Relaxed surfaces of YIr (Pm-3m)

Miller indices refer to the conventional cell with roughly a = 3.4 Å. A slab's termination, or an adsorbate's site, needn't be the most stable one. Unless it was free, the lattice is the bulk crystal's, which may come from another functional.

A (110) slab (8 Ir and 8 Y atoms), relaxed in RPBE:
16
Lattice="4.9185 0 0 0 6.8262 0 0 0 22.6778" pbc="T T F"
Y 0 0 7.607
Y 0 3.413 7.607
Ir 2.459 1.707 7.827
Ir 2.459 5.12 7.827
Ir 0 1.707 10.008
Ir 0 5.12 10.008
Y 2.459 0 10.109
Y 2.459 3.413 10.109
Y 0 0 12.568
Y 0 3.413 12.568
Ir 2.459 1.707 12.67
Ir 2.459 5.12 12.67
Ir 0 1.707 14.851
Ir 0 5.12 14.851
Y 2.459 0 15.071
Y 2.459 3.413 15.071

A (110) slab with CO added as an adsorbate (1 C, 16 Ir, 1 O and 16 Y atoms), relaxed in RPBE with the first 16 atoms held:
34
Lattice="4.9185 6.8262 0 -4.9185 6.8262 0 0 0 22.6778" pbc="T T F"
Y 0 0 6.357
Y 0 3.413 6.357
Y 0 6.826 6.357
Y 0 10.239 6.357
Ir -2.459 5.12 6.577
Ir 2.459 5.12 6.577
Ir -2.459 8.533 6.577
Ir 2.459 8.533 6.577
Ir 0 1.707 8.758
Ir 0 5.12 8.758
Ir 0 8.533 8.758
Ir 0 11.946 8.758
Y -2.459 3.413 8.859
Y 2.459 3.413 8.859
Y -2.459 6.826 8.859
Y 2.459 6.826 8.859
Y 0 3.359 11.275
Y 0 6.88 11.275
Y 0 10.253 11.312
Y 0 13.639 11.312
Ir -2.459 8.533 11.439
Ir 2.459 8.533 11.439
Ir -2.364 5.12 11.483
Ir 2.364 5.12 11.484
Ir 0.001 1.687 13.59
Ir 0.001 8.552 13.59
Ir 0.001 11.946 13.591
Ir 0.002 5.12 13.782
Y -2.487 6.845 13.841
Y 2.488 6.845 13.842
Y -2.43 10.22 13.842
Y 2.432 10.22 13.841
C -0.009 5.12 15.622
O -0.017 5.12 16.805

A (110) slab with CO added as an adsorbate (1 C, 16 Ir, 1 O and 16 Y atoms), relaxed in RPBE with the first 16 atoms held:
34
Lattice="4.9185 6.8262 0 -4.9185 6.8262 0 0 0 22.6778" pbc="T T F"
Y 0 0 6.357
Y 0 3.413 6.357
Y 0 6.826 6.357
Y 0 10.239 6.357
Ir -2.459 5.12 6.577
Ir 2.459 5.12 6.577
Ir -2.459 8.533 6.577
Ir 2.459 8.533 6.577
Ir 0 1.707 8.758
Ir 0 5.12 8.758
Ir 0 8.533 8.758
Ir 0 11.946 8.758
Y -2.459 3.413 8.859
Y 2.459 3.413 8.859
Y -2.459 6.826 8.859
Y 2.459 6.826 8.859
Y 0 0 11.303
Y 0 3.418 11.275
Y 0 6.826 11.289
Y 0 10.234 11.275
Ir -2.479 5.1 11.465
Ir 2.478 5.103 11.463
Ir 2.478 8.55 11.463
Ir -2.479 8.552 11.465
Ir 0.003 5.021 13.577
Ir 0.003 8.631 13.577
Ir 0.006 1.479 13.736
Ir 0.006 12.173 13.736
Y -2.457 3.413 13.848
Y -2.457 10.24 13.848
Y -2.274 6.826 13.86
Y 2.277 6.826 13.857
C 4.912 6.826 15.123
O 4.906 6.826 16.339
